Relaxed structures from a DFT study of interstitial O near the interface of amorphous HfO2 on amorphous In3GaZn2O8

They can include metastable forms and reference structures, such as a clean host or a free molecule. Learned potentials proposed many of the starting structures, and made any amorphous part.

A periodic cell (Ga10Hf40In30O161Zn20), relaxed in r2SCAN:
261
Lattice="11 0 0 0 11 0 0 0 26.6804" pbc="T T T"
O 4.351 5.731 0.327
In 1.731 9.249 0.273
O 5.065 0.002 0.527
Ga 0.845 4.075 0.744
O 3.481 8.254 0.735
O 10.516 5.388 0.916
In 9.63 1.827 0.957
Zn 5.07 1.873 1.077
O 0.409 7.78 1.131
O 7 5.293 1.436
Zn 6.913 7.392 1.429
O 7.426 9.641 1.481
O 8.861 7.334 1.6
In 9.63 9.382 1.804
O 0.581 2.61 1.917
O 0.718 10.197 1.927
In 1.877 0.945 2.014
O 1.946 5.036 1.996
In 4.865 9.498 1.972
In 3.668 6.492 2.11
Zn 7.225 0.407 2.268
In 8.884 5.254 2.336
O 3.568 2.158 2.409
Ga 0.74 6.449 2.406
O 9.239 0.397 2.491
O 6.409 2.257 2.533
Zn 5.933 4.109 2.475
O 9.132 3.188 2.764
O 5.391 7.598 2.769
O 3.139 10.403 2.965
Zn 3.027 3.787 3.307
O 2.128 7.321 3.303
O 4.598 5.011 3.482
O 5.809 10.694 3.552
O 10.521 5.895 3.668
In 1.567 9.228 3.75
Zn 4.287 0.871 3.805
O 10.29 9.081 3.905
Zn 7.753 2.405 3.981
In 10.985 3.404 3.972
O 0.694 1.285 4.247
O 7.897 5.62 4.234
In 9.962 0.122 4.529
In 5.781 6.577 4.671
In 9.252 7.365 4.67
O 1.862 3.886 4.825
O 7.296 8.093 4.884
O 8.029 0.681 4.98
In 6.663 9.943 5.345
O 3.514 1.365 5.447
O 9.8 3.669 5.641
O 7.061 3.081 5.685
O 3.866 6.892 5.733
O 1.877 9.186 5.817
Ga 8.087 4.644 5.85
In 1.555 1.298 6.202
In 2.622 5.245 6.221
O 4.755 9.706 6.346
O 6.321 5.493 6.36
O 10.719 0.07 6.524
O 9.912 7.957 6.542
Ga 3.403 8.439 6.6
Ga 4.253 0.422 6.858
Zn 5.496 3.587 6.851
In 7.622 1.431 7.009
Zn 0.32 9.196 6.976
O 7.463 10.357 7.238
O 5.552 1.568 7.407
O 8.815 5.34 7.438
O 1.005 5.573 7.434
O 3.816 4.197 7.504
In 10.565 4.015 7.67
O 2.716 0.343 7.84
O 0.865 2.323 7.915
Ga 9.142 7.089 7.926
O 9.104 2.338 8.084
Zn 6.456 6.046 8.176
O 2.979 8.097 8.411
In 10.343 0.597 8.564
O 7.55 7.584 8.714
O 6.36 4.059 8.771
O 0.511 9.75 8.878
Zn 1.4 6.703 8.968
In 7.034 9.631 9.116
O 10.397 7.039 9.281
Zn 5.4 1.298 9.419
Zn 2.095 2.056 9.383
In 2.632 9.94 9.465
In 4.366 4.437 9.552
O 4.951 10.37 9.61
O 7.274 1.251 9.669
In 8.04 3.39 9.753
O 10.054 4.272 9.805
O 5.371 6.385 9.804
O 9.057 10.053 9.755
O 3.981 2.438 9.892
O 2.685 5.642 10.149
Ga 10.51 8.794 10.285
O 10.444 1.241 10.514
In 3.757 7.368 10.636
O 2.265 0.516 10.733
O 1.324 7.913 10.725
Ga 9.793 5.931 10.794
In 8.524 0.641 11.208
O 1.638 3.019 11.156
O 8.002 5.272 11.168
In 6.958 7.036 11.241
O 6.598 9.069 11.175
O 9.174 7.684 11.342
O 3.482 9.163 11.584
Ga 5.112 10.134 11.595
In 10.617 3.057 11.655
O 8.504 2.73 11.77
Zn 0.725 0.367 11.858
In 3.523 1.943 11.947
In 2.039 4.869 12.028
O 4.02 4.071 12.082
O 10.814 9.654 12.081
O 5.385 0.905 12.22
O 10.883 5.266 12.183
O 5.085 6.809 12.467
In 1.427 8.375 12.761
Zn 8.079 4.26 12.924
In 8.915 8.922 13.012
O 7.951 10.788 12.967
O 10.788 1.478 13.172
Ga 4.932 5.133 13.23
O 2.174 6.453 13.465
O 2.596 0.952 13.563
O 6.381 4.151 13.733
O 7.535 7.465 13.694
O 5.186 9.863 13.668
O 1.261 3.82 13.888
O 10.781 7.459 13.936
Zn 5.733 8.001 13.958
Hf 6.324 0.456 14.207
O 9.289 4.597 14.374
Hf 0.153 5.468 14.419
Zn 3.383 10.36 14.394
Zn 9.774 0.74 14.739
Hf 1.194 1.964 14.718
O 2.228 8.772 14.699
O 9.951 8.362 14.767
O 4.338 5.332 14.995
O 5.188 1.974 15.055
O 0.502 0.009 15.431
O 8.063 0.391 15.379
Zn 8.391 6.878 15.397
Hf 3.085 6.954 15.401
O 10.437 2.472 15.681
Hf 5.855 3.932 15.725
O 4.849 7.992 15.671
O 1.578 5.72 15.991
O 2.477 2.414 16.223
O 10.076 5.957 16.228
O 5.818 10.796 16.163
O 7.496 2.791 16.328
O 7.087 5.445 16.291
O 3.093 10.748 16.326
Hf 9.231 3.923 16.409
Hf 1.335 9.735 16.683
Hf 4.334 1.261 16.832
O 7.644 7.978 16.958
Hf 5.796 8.955 17.179
Hf 7.784 0.921 17.31
O 4.72 3.422 17.31
O 2.476 7.818 17.293
O 10.816 8.283 17.456
O 0.092 4.103 17.639
O 9.49 10.687 17.642
Hf 0.629 6.407 17.699
Hf 1.974 3.335 17.908
O 8.619 4.652 18.22
O 5.94 1.289 18.309
O 9.198 2.058 18.291
Hf 7.093 6.037 18.271
Hf 9.034 8.815 18.312
O 5.311 7.397 18.395
O 4.489 9.899 18.53
O 7.217 10.037 18.499
O 1.283 10.661 18.487
O 3.358 1.931 18.672
O 2.179 5.159 18.77
O 0.878 2.122 19.123
Hf 10.466 0.555 19.244
O 5.993 4.843 19.29
Hf 5.247 3.033 19.419
Hf 10.022 3.663 19.448
O 8.335 7.193 19.45
Hf 3.61 8.146 19.376
O 10.67 5.873 19.528
O 1.494 7.712 19.765
O 9.991 9.491 19.999
Hf 5.896 10.707 20.025
Hf 2.498 0.68 20.069
O 6.82 2.459 20.501
O 4.511 1.035 20.718
O 9.816 1.931 20.731
O 8.706 4.51 20.748
Hf 1.519 5.771 20.665
O 3.635 6.581 20.666
O 2.721 9.711 20.733
O 5.088 9.037 20.909
O 0.639 0.182 21.01
O 0.475 3.982 21.049
O 4.302 3.701 21.133
Hf 9.281 6.36 21.13
Hf 0.702 9.076 21.19
O 7.327 10.668 21.381
O 2.301 1.927 21.707
O 0.087 6.979 21.898
Hf 7.482 3.481 22.002
Hf 0.32 2.139 22.086
O 8.018 7.626 22.081
Hf 4.402 5.495 22.22
O 6.415 5.207 22.386
Hf 4.15 2.145 22.638
O 2.261 5.637 22.551
Hf 3.906 9.136 22.585
Hf 8.207 9.538 22.661
O 1.961 8.564 22.822
O 10.22 9.406 22.8
O 4.202 0.03 23.117
O 8.861 5.382 23.096
O 6.187 2.354 23.261
O 8.892 2.615 23.289
O 4.804 7.372 23.282
O 4.034 4.046 23.621
O 0.611 0.665 23.735
O 0.439 3.242 23.821
Hf 7.264 6.594 23.804
Hf 1.349 6.871 23.833
O 7.282 8.653 24.267
O 8.615 10.925 24.263
Hf 9.73 4.199 24.541
O 3.214 1.831 24.556
Hf 7.52 1.709 24.693
Hf 10.508 10.245 24.696
O 6.134 0.186 24.936
O 10.932 5.905 24.913
O 3.74 9.198 24.866
O 5.76 5.787 24.995
O 2.804 6.302 25.06
O 0.587 8.5 25.248
Hf 4.128 0.117 25.265
Hf 1.18 1.886 25.278
O 8.056 3.509 25.509
O 8.398 6.277 25.509
Hf 3.871 4.304 25.591
Hf 4.488 7.378 25.59
Hf 7.287 9.885 26.082
O 10.846 0.559 26.213
O 10.608 3.119 26.203
O 9.294 9.146 26.228
O 5.308 3.132 26.34
O 2.18 3.506 26.285
Zn 6.767 4.693 26.307
Hf 10.034 7.109 26.358
O 2.389 0.309 26.52
O 6.047 8.282 26.56
O 7.927 0.959 26.66

A periodic cell (Ga10Hf40In30O161Zn20), relaxed in r2SCAN:
261
Lattice="11 0 0 0 11 0 0 0 26.6804" pbc="T T T"
O 4.341 5.719 0.33
In 1.725 9.243 0.271
O 5.05 -0.001 0.531
Ga 0.849 4.068 0.745
O 3.474 8.246 0.735
O 10.515 5.378 0.911
In 9.631 1.821 0.958
Zn 5.053 1.871 1.079
O 0.406 7.773 1.128
O 6.995 5.293 1.439
Zn 6.909 7.39 1.431
O 7.424 9.629 1.478
O 8.86 7.328 1.591
In 9.627 9.375 1.803
O 0.576 2.605 1.916
O 0.714 10.191 1.928
In 1.869 0.941 2.028
O 1.94 5.028 2.004
In 4.855 9.495 1.972
In 3.662 6.486 2.111
Zn 7.221 0.408 2.245
In 8.88 5.256 2.337
O 3.559 2.157 2.416
Ga 0.736 6.445 2.406
O 9.236 0.391 2.486
O 6.405 2.26 2.522
Zn 5.925 4.11 2.477
O 9.13 3.19 2.763
O 5.384 7.597 2.768
O 3.134 10.399 2.971
Zn 3.024 3.784 3.325
O 2.123 7.317 3.304
O 4.592 5.011 3.487
O 5.806 10.699 3.54
O 10.515 5.9 3.668
Zn 4.283 0.868 3.808
In 1.56 9.223 3.755
O 10.282 9.08 3.904
Zn 7.743 2.41 3.972
In 10.98 3.411 3.972
O 0.692 1.292 4.242
O 7.893 5.634 4.233
In 9.961 0.124 4.525
In 5.771 6.589 4.671
In 9.245 7.371 4.681
O 1.855 3.89 4.84
O 7.286 8.101 4.888
O 8.028 0.694 4.969
In 6.652 9.955 5.335
O 3.515 1.371 5.448
O 9.8 3.693 5.643
O 7.059 3.099 5.675
O 3.858 6.907 5.736
Ga 8.084 4.658 5.848
O 1.863 9.191 5.818
In 1.555 1.321 6.199
In 2.607 5.268 6.23
O 4.746 9.716 6.348
O 6.311 5.503 6.356
O 10.721 0.087 6.518
O 9.892 7.986 6.551
Ga 3.389 8.451 6.608
Ga 4.248 0.431 6.868
Zn 5.488 3.604 6.853
In 7.628 1.451 6.993
Zn 0.316 9.21 6.993
O 7.465 10.375 7.215
O 5.554 1.589 7.387
O 8.805 5.368 7.433
O 3.805 4.216 7.508
O 1 5.609 7.451
In 10.567 4.046 7.667
O 2.708 0.365 7.843
O 0.87 2.352 7.912
Ga 9.129 7.112 7.937
O 9.104 2.365 8.075
Zn 6.428 6.07 8.163
O 2.943 8.113 8.41
In 10.351 0.621 8.55
O 7.534 7.601 8.747
O 6.345 4.084 8.772
O 0.509 9.774 8.892
Zn 1.389 6.751 8.993
In 7.028 9.689 9.099
O 10.377 7.079 9.292
Zn 5.411 1.353 9.394
Zn 2.107 2.074 9.377
In 2.623 9.95 9.473
In 4.34 4.479 9.554
O 4.952 10.425 9.559
O 7.281 1.259 9.654
In 8.037 3.42 9.735
O 9.059 10.081 9.721
O 10.053 4.314 9.791
O 5.334 6.419 9.782
O 3.992 2.474 9.894
O 2.658 5.681 10.188
Ga 10.481 8.838 10.321
O 10.466 1.261 10.497
O 2.292 0.552 10.732
In 3.747 7.367 10.722
Ga 9.791 5.984 10.802
O 1.26 7.96 10.782
O 8.002 5.312 11.15
In 6.991 7.099 11.123
O 6.579 9.113 11.147
In 8.548 0.646 11.188
O 1.653 3.053 11.165
O 9.155 7.741 11.383
O 3.48 9.208 11.527
Ga 5.093 10.163 11.526
In 10.619 3.098 11.594
O 8.514 2.756 11.737
Zn 0.757 0.404 11.853
In 3.55 1.974 11.945
O 4.025 4.106 12.085
In 2.03 4.885 12.08
O 10.775 9.741 12.135
O 5.39 0.889 12.236
O 10.863 5.297 12.183
O 5.171 6.828 12.457
In 1.279 8.351 12.841
Zn 8.101 4.282 12.892
O 8.011 10.82 12.944
O 10.832 1.562 13.138
Ga 4.97 5.158 13.219
In 9.035 8.873 13.23
O 2.244 6.508 13.447
O 2.587 1.018 13.561
O 6.404 4.148 13.698
O 5.137 9.833 13.661
O 7.614 7.454 13.823
O 1.226 3.933 13.941
Zn 5.802 8.018 13.942
O 10.617 7.58 13.976
Hf 6.342 0.334 14.162
Zn 3.334 10.394 14.347
O 9.263 4.625 14.393
Hf 0.056 5.661 14.399
Zn 9.867 0.75 14.637
Hf 1.211 2.088 14.691
O 2.243 8.774 14.716
O 5.19 1.905 15.008
O 4.354 5.294 14.99
O 7.958 9.809 15.216
O 8.175 0.273 15.38
Zn 8.275 6.667 15.441
Hf 3.117 6.954 15.385
O 0.502 10.94 15.371
O 10.423 2.405 15.675
Hf 5.854 3.829 15.662
O 4.893 7.974 15.65
O 1.515 5.835 15.95
O 2.487 2.44 16.227
O 7.55 2.624 16.222
O 5.87 10.851 16.229
O 7.084 5.292 16.323
O 10.012 5.959 16.275
O 3.114 10.765 16.301
Hf 9.24 3.883 16.399
Hf 1.374 9.738 16.656
Hf 4.374 1.234 16.839
O 7.64 7.799 17.038
Hf 5.862 8.926 17.142
O 4.817 3.348 17.307
O 2.526 7.824 17.31
Hf 7.78 0.887 17.391
O 10.823 8.288 17.366
O 0.081 4.061 17.613
Hf 0.633 6.419 17.702
O 9.482 10.657 17.659
Hf 1.954 3.295 17.929
O 8.593 4.559 18.223
O 9.175 2.009 18.34
Hf 7.092 5.984 18.298
Hf 9.04 8.763 18.284
O 5.981 1.254 18.383
O 5.319 7.378 18.371
O 4.52 9.866 18.502
O 7.239 9.969 18.5
O 1.292 10.651 18.476
O 3.369 1.911 18.676
O 2.175 5.135 18.739
O 0.866 2.088 19.133
Hf 10.471 0.505 19.261
O 5.947 4.845 19.339
Hf 3.612 8.113 19.315
Hf 5.256 3.011 19.447
Hf 10.023 3.627 19.457
O 10.663 5.831 19.514
O 8.344 7.144 19.467
O 1.468 7.672 19.717
O 10.01 9.429 19.972
Hf 5.894 10.653 20.028
Hf 2.509 0.644 20.067
O 6.821 2.479 20.542
O 3.615 6.562 20.642
O 4.522 0.995 20.724
O 9.831 1.896 20.749
Hf 1.519 5.745 20.651
O 2.727 9.666 20.703
O 8.716 4.481 20.754
O 5.098 9.003 20.915
O 0.649 0.136 21.011
O 0.492 3.955 21.042
O 4.271 3.67 21.137
Hf 9.284 6.333 21.134
Hf 0.709 9.034 21.174
O 7.358 10.644 21.352
O 2.308 1.885 21.705
O 0.094 6.955 21.884
Hf 7.49 3.489 22.041
Hf 0.335 2.11 22.092
O 8.03 7.603 22.093
Hf 4.39 5.476 22.198
O 6.401 5.201 22.392
O 2.259 5.62 22.542
Hf 4.155 2.122 22.644
Hf 3.906 9.109 22.574
Hf 8.206 9.52 22.66
O 1.959 8.542 22.81
O 10.218 9.389 22.792
O 4.204 0.003 23.117
O 8.84 5.341 23.1
O 6.186 2.344 23.28
O 8.893 2.592 23.314
O 4.789 7.348 23.28
O 4.034 4.035 23.616
O 0.616 0.647 23.736
O 0.442 3.224 23.82
Hf 7.254 6.58 23.81
Hf 1.351 6.852 23.83
O 7.266 8.64 24.262
O 8.61 10.905 24.264
O 3.216 1.812 24.553
Hf 9.733 4.177 24.55
Hf 7.518 1.695 24.708
Hf 10.507 10.229 24.69
O 6.131 0.169 24.942
O 10.926 5.892 24.901
O 3.728 9.178 24.866
O 5.755 5.775 25.005
O 2.798 6.283 25.059
O 0.587 8.485 25.242
Hf 4.124 0.096 25.265
Hf 1.183 1.868 25.283
O 8.059 3.496 25.527
O 8.395 6.272 25.507
Hf 3.872 4.293 25.587
Hf 4.48 7.364 25.594
Hf 7.288 9.865 26.078
O 10.839 0.544 26.208
O 10.613 3.104 26.204
O 9.294 9.132 26.221
O 5.309 3.122 26.337
O 2.182 3.491 26.285
Zn 6.765 4.681 26.314
Hf 10.033 7.097 26.354
O 2.382 0.3 26.517
O 6.04 8.273 26.558
O 7.924 0.943 26.669

A periodic cell (Ga10Hf40In30O161Zn20), relaxed in r2SCAN:
261
Lattice="11 0 0 0 11 0 0 0 26.6804" pbc="T T T"
O 4.329 5.726 0.329
In 1.717 9.237 0.261
O 5.04 0.008 0.525
Ga 0.838 4.069 0.745
O 3.468 8.25 0.73
O 10.503 5.378 0.91
In 9.626 1.82 0.958
Zn 5.053 1.873 1.087
O 0.396 7.775 1.126
O 6.996 5.292 1.431
Zn 6.897 7.382 1.42
O 7.407 9.641 1.472
O 8.846 7.329 1.574
In 9.606 9.376 1.794
O 0.571 2.6 1.913
O 0.694 10.204 1.903
In 1.874 0.946 1.987
O 1.932 5.04 1.989
In 4.855 9.502 1.965
In 3.652 6.496 2.114
Zn 7.21 0.415 2.262
In 8.874 5.262 2.348
O 3.557 2.16 2.42
Ga 0.726 6.447 2.406
O 9.22 0.394 2.482
O 6.415 2.274 2.515
Zn 5.912 4.118 2.466
O 9.133 3.197 2.776
O 5.381 7.603 2.757
O 3.121 10.406 2.942
Zn 3.02 3.792 3.313
O 2.107 7.332 3.298
O 4.591 5.02 3.483
O 5.786 10.709 3.539
O 10.498 5.924 3.667
In 1.528 9.242 3.709
Zn 4.246 0.858 3.824
O 10.256 9.089 3.893
Zn 7.727 2.45 3.983
In 10.982 3.4 3.989
O 7.879 5.638 4.248
O 0.671 1.291 4.257
In 9.932 0.13 4.518
In 5.771 6.601 4.669
In 9.235 7.382 4.687
O 1.847 3.951 4.808
O 7.283 8.122 4.867
O 8.001 0.72 4.96
In 6.644 9.968 5.335
O 3.489 1.369 5.467
O 7.045 3.132 5.699
O 9.791 3.713 5.65
O 3.839 6.944 5.671
O 1.838 9.311 5.765
Ga 8.078 4.687 5.881
In 1.532 1.196 6.214
In 2.613 5.296 6.213
O 4.74 9.741 6.327
O 6.318 5.566 6.393
O 10.657 0.066 6.52
Ga 3.354 8.497 6.528
O 9.888 7.963 6.567
Ga 4.249 0.446 6.884
Zn 5.493 3.636 6.892
In 7.62 1.458 6.985
Zn 0.312 9.196 6.992
O 7.473 10.379 7.216
O 5.552 1.602 7.409
O 3.816 4.28 7.518
O 8.807 5.356 7.479
O 1.014 5.604 7.453
In 10.602 4.035 7.65
O 2.725 0.333 7.884
O 0.861 2.302 7.901
Ga 9.141 7.1 7.971
O 9.086 2.375 8.082
Zn 6.362 6.14 8.202
O 2.847 8.126 8.27
In 10.325 0.618 8.559
O 6.325 4.128 8.797
O 7.55 7.632 8.801
O 0.482 9.793 8.871
Zn 1.462 6.769 8.976
In 7.049 9.761 9.133
Zn 2.161 1.977 9.316
O 10.416 7.09 9.31
Zn 5.409 1.338 9.422
In 2.624 9.829 9.51
In 4.315 4.51 9.579
O 4.971 10.381 9.609
O 7.276 1.184 9.657
In 8.053 3.478 9.689
O 10.103 4.325 9.765
O 9.064 10.088 9.801
O 3.999 2.481 9.874
O 5.311 6.486 9.851
O 2.647 5.71 10.241
Ga 10.505 8.857 10.323
O 10.458 1.231 10.506
O 2.324 0.492 10.713
O 1.337 8.09 10.728
Ga 9.838 5.971 10.798
O 1.701 3.03 11.145
O 8.037 5.355 11.132
In 3.783 7.241 11.092
In 7.067 7.181 11.075
In 8.518 0.668 11.246
O 6.724 9.239 11.283
O 9.232 7.732 11.419
In 10.656 3.085 11.521
O 8.543 2.81 11.64
O 3.548 9.186 11.637
Ga 5.132 10.177 11.569
Zn 0.786 0.398 11.827
In 3.53 1.973 11.923
O 4.076 4.134 12.057
In 2.05 4.832 12.135
O 5.364 0.928 12.235
O 10.892 5.256 12.188
O 10.816 9.737 12.181
O 5.402 6.826 12.528
Zn 8.082 4.254 12.847
In 1.413 8.376 12.805
O 10.903 1.599 13.083
O 8.036 0.471 13.219
Ga 5.027 5.154 13.22
O 2.652 6.612 13.211
In 9.271 8.719 13.323
O 2.604 1.004 13.556
O 6.411 4.071 13.701
O 5.227 9.91 13.715
O 10.85 7.444 13.921
O 7.722 7.508 13.928
O 1.252 3.921 13.985
Zn 5.928 8.107 13.969
Hf 6.282 0.528 14.211
Zn 9.668 0.803 14.398
O 9.204 4.56 14.397
Hf 0.007 5.522 14.415
Zn 3.375 10.407 14.369
Hf 1.175 1.959 14.722
O 2.284 8.773 14.714
O 5.026 1.964 15.031
O 4.381 5.283 14.992
O 9.184 10.003 15.064
O 0.677 0.022 15.397
Hf 3.168 6.982 15.359
Zn 8.281 6.621 15.506
O 7.839 10.394 15.523
O 10.285 2.285 15.587
O 4.937 7.982 15.636
Hf 5.79 3.826 15.659
O 1.528 5.885 15.864
O 7.494 2.436 16.063
O 2.463 2.408 16.254
O 7.093 5.215 16.33
O 9.999 5.891 16.277
O 3.182 10.706 16.343
O 5.857 10.928 16.264
Hf 9.16 3.768 16.387
Hf 1.4 9.745 16.663
Hf 4.34 1.245 16.89
O 7.633 7.807 17.024
Hf 5.847 8.931 17.168
Hf 7.752 0.758 17.312
O 2.569 7.807 17.305
O 4.84 3.353 17.352
O 10.841 8.254 17.355
O 0.061 3.979 17.541
Hf 0.641 6.39 17.652
O 9.489 10.623 17.666
Hf 1.929 3.269 17.94
O 8.556 4.5 18.207
O 9.149 1.982 18.268
Hf 7.072 5.962 18.304
Hf 9.061 8.729 18.271
O 6.008 1.241 18.408
O 5.322 7.364 18.36
O 4.527 9.853 18.529
O 7.236 9.935 18.507
O 1.295 10.638 18.488
O 3.362 1.908 18.703
O 2.149 5.129 18.7
O 0.848 2.066 19.139
Hf 10.453 0.491 19.252
Hf 3.597 8.101 19.316
Hf 9.992 3.593 19.422
O 5.954 4.846 19.384
O 8.335 7.112 19.448
Hf 5.271 2.998 19.47
O 10.655 5.806 19.465
O 1.469 7.665 19.712
O 10.004 9.398 19.968
Hf 5.901 10.656 20.043
Hf 2.497 0.633 20.087
O 6.825 2.472 20.568
Hf 1.504 5.732 20.628
O 3.609 6.534 20.615
O 4.519 0.99 20.735
O 9.807 1.883 20.72
O 8.712 4.462 20.736
O 2.723 9.656 20.707
O 5.103 9.001 20.934
O 0.63 0.124 21.011
O 0.475 3.942 21.017
O 4.258 3.659 21.14
Hf 9.28 6.312 21.114
Hf 0.701 9.021 21.17
O 7.375 10.641 21.35
O 2.291 1.878 21.714
O 0.087 6.937 21.858
Hf 0.309 2.107 22.08
Hf 7.494 3.495 22.054
O 8.033 7.583 22.08
Hf 4.38 5.471 22.191
O 6.39 5.197 22.395
O 2.247 5.61 22.522
Hf 4.148 2.122 22.649
Hf 3.899 9.108 22.579
Hf 8.209 9.5 22.651
O 1.952 8.528 22.805
O 10.219 9.368 22.79
O 4.193 0.004 23.119
O 8.832 5.32 23.081
O 6.182 2.344 23.284
O 8.906 2.577 23.302
O 4.768 7.338 23.275
O 4.028 4.037 23.618
O 0.604 0.646 23.725
O 0.437 3.225 23.808
Hf 7.251 6.57 23.803
Hf 1.348 6.839 23.82
O 7.26 8.627 24.251
O 8.607 10.889 24.252
Hf 9.728 4.177 24.548
O 3.211 1.815 24.556
Hf 7.523 1.681 24.695
Hf 10.504 10.224 24.684
O 6.128 0.163 24.935
O 10.923 5.886 24.896
O 3.723 9.178 24.864
O 5.754 5.779 25.008
O 2.791 6.277 25.051
O 0.581 8.478 25.237
Hf 4.119 0.097 25.263
Hf 1.171 1.871 25.269
O 8.044 3.493 25.501
O 8.401 6.257 25.489
Hf 3.86 4.295 25.589
Hf 4.474 7.362 25.592
Hf 7.284 9.864 26.071
O 10.831 0.547 26.196
O 10.602 3.105 26.199
O 9.287 9.129 26.215
O 2.17 3.489 26.283
Zn 6.758 4.67 26.31
O 5.294 3.133 26.351
Hf 10.028 7.094 26.351
O 2.372 0.298 26.507
O 6.034 8.275 26.55
O 7.927 0.943 26.652
